Relaxed structures from a DFT study of a free-standing (100) film of 6 cation layers cut from polar orthorhombic (Pca21) HfO2; polar axis c, with 2 HF taken up on each face per 25 Å² cell

They can include metastable forms, forms that only their symmetry keeps from distorting, and reference structures, such as a clean host or a free molecule. Many lattices were held, and may come from another functional. Learned potentials proposed many of the starting structures, and made any amorphous part.

A film (4 F, 4 H, 12 Hf and 24 O atoms), relaxed in r2SCAN+rVV10:
44
Lattice="5.0147 0 0 0 5.0381 0 0 0 31" pbc="T T F"
H 2.203 1.896 7.015
F 0.331 3.548 7.057
H 3.694 4.356 7.332
O 2.542 2.356 7.788
O 3.029 4.883 7.809
F 0.456 0.679 8.389
Hf 1.382 3.794 8.714
Hf 3.651 1.272 9.204
O 4.697 3.091 9.63
O 2.25 0.021 10.232
O 2.345 2.538 10.347
O 4.645 0.578 10.909
Hf 3.691 3.789 11.402
Hf 1.357 1.269 11.761
O 0.376 3.101 12.265
O 2.733 0.004 12.819
O 2.724 2.524 12.961
O 0.383 0.582 13.509
Hf 1.36 3.785 14.021
Hf 3.686 1.265 14.367
O 4.663 3.102 14.878
O 2.316 0.005 15.427
O 2.316 2.525 15.573
O 4.663 0.583 16.122
Hf 3.686 3.785 16.633
Hf 1.36 1.266 16.979
O 0.384 3.102 17.491
O 2.725 0.006 18.039
O 2.733 2.524 18.181
O 0.377 0.583 18.735
Hf 1.359 3.789 19.239
Hf 3.692 1.272 19.598
O 4.646 3.099 20.092
O 2.347 0.022 20.653
O 2.251 2.542 20.768
O 4.698 0.575 21.37
Hf 3.653 3.794 21.796
Hf 1.384 1.279 22.286
F 0.458 3.202 22.611
O 3.03 2.368 23.191
O 2.544 4.879 23.213
H 3.696 1.841 23.668
F 0.334 1.036 23.945
H 2.205 4.419 23.985

A film (4 F, 4 H, 12 Hf and 24 O atoms), relaxed in r2SCAN+rVV10:
44
Lattice="5.0147 0 0 0 5.0381 0 0 0 30.9" pbc="T T F"
F 0.351 3.436 6.993
H 3.64 4.339 7.241
H 0.625 0.925 7.336
F 2.612 2.391 7.734
O 2.988 4.868 7.728
O 0.495 0.709 8.271
Hf 1.361 3.769 8.657
Hf 3.647 1.237 9.13
O 4.661 3.103 9.567
O 2.247 5.018 10.177
O 2.316 2.501 10.268
O 4.638 0.565 10.81
Hf 3.669 3.76 11.326
Hf 1.348 1.243 11.688
O 0.364 3.081 12.191
O 2.725 5.022 12.751
O 2.712 2.5 12.882
O 0.368 0.559 13.43
Hf 1.344 3.761 13.943
Hf 3.671 1.241 14.293
O 4.648 3.08 14.802
O 2.299 5.02 15.353
O 2.301 2.501 15.494
O 4.648 0.561 16.045
Hf 3.671 3.761 16.556
Hf 1.346 1.243 16.902
O 0.371 3.081 17.413
O 2.712 5.021 17.963
O 2.72 2.501 18.102
O 0.363 0.561 18.657
Hf 1.344 3.766 19.161
Hf 3.678 1.249 19.52
O 4.632 3.077 20.013
O 2.332 5.036 20.575
O 2.238 2.519 20.689
O 4.684 0.552 21.291
Hf 3.638 3.77 21.718
Hf 1.37 1.254 22.207
F 0.444 3.178 22.533
O 3.015 2.344 23.112
O 2.531 4.856 23.135
H 3.681 1.817 23.589
F 0.318 1.008 23.864
H 2.191 4.396 23.907

A film (4 F, 4 H, 12 Hf and 24 O atoms), relaxed in r2SCAN+rVV10:
44
Lattice="5.0147 0 0 0 5.0381 0 0 0 30.9" pbc="T T F"
F 0.319 3.391 6.991
H 3.378 3.019 7.161
H 0.527 0.88 7.303
O 2.746 2.516 7.704
F 2.883 4.978 7.716
O 0.441 0.694 8.249
Hf 1.329 3.757 8.647
Hf 3.618 1.261 9.131
O 4.677 3.096 9.597
O 2.254 5.005 10.154
O 2.304 2.493 10.278
O 4.635 0.566 10.816
Hf 3.666 3.762 11.333
Hf 1.337 1.236 11.691
O 0.357 3.072 12.203
O 2.716 5.018 12.749
O 2.707 2.496 12.889
O 0.362 0.55 13.436
Hf 1.339 3.753 13.95
Hf 3.666 1.235 14.296
O 4.644 3.07 14.808
O 2.296 5.012 15.356
O 2.295 2.492 15.5
O 4.644 0.55 16.049
Hf 3.667 3.75 16.561
Hf 1.341 1.231 16.906
O 0.366 3.067 17.417
O 2.707 5.007 17.966
O 2.716 2.487 18.106
O 0.359 0.544 18.66
Hf 1.34 3.75 19.165
Hf 3.674 1.231 19.523
O 4.629 3.057 20.016
O 2.33 5.017 20.579
O 2.234 2.499 20.692
O 4.682 0.529 21.292
Hf 3.636 3.749 21.721
Hf 1.367 1.232 22.209
F 0.441 3.153 22.537
O 3.014 2.32 23.113
O 2.528 4.833 23.137
H 3.679 1.791 23.589
F 0.313 0.976 23.863
H 2.185 4.373 23.909
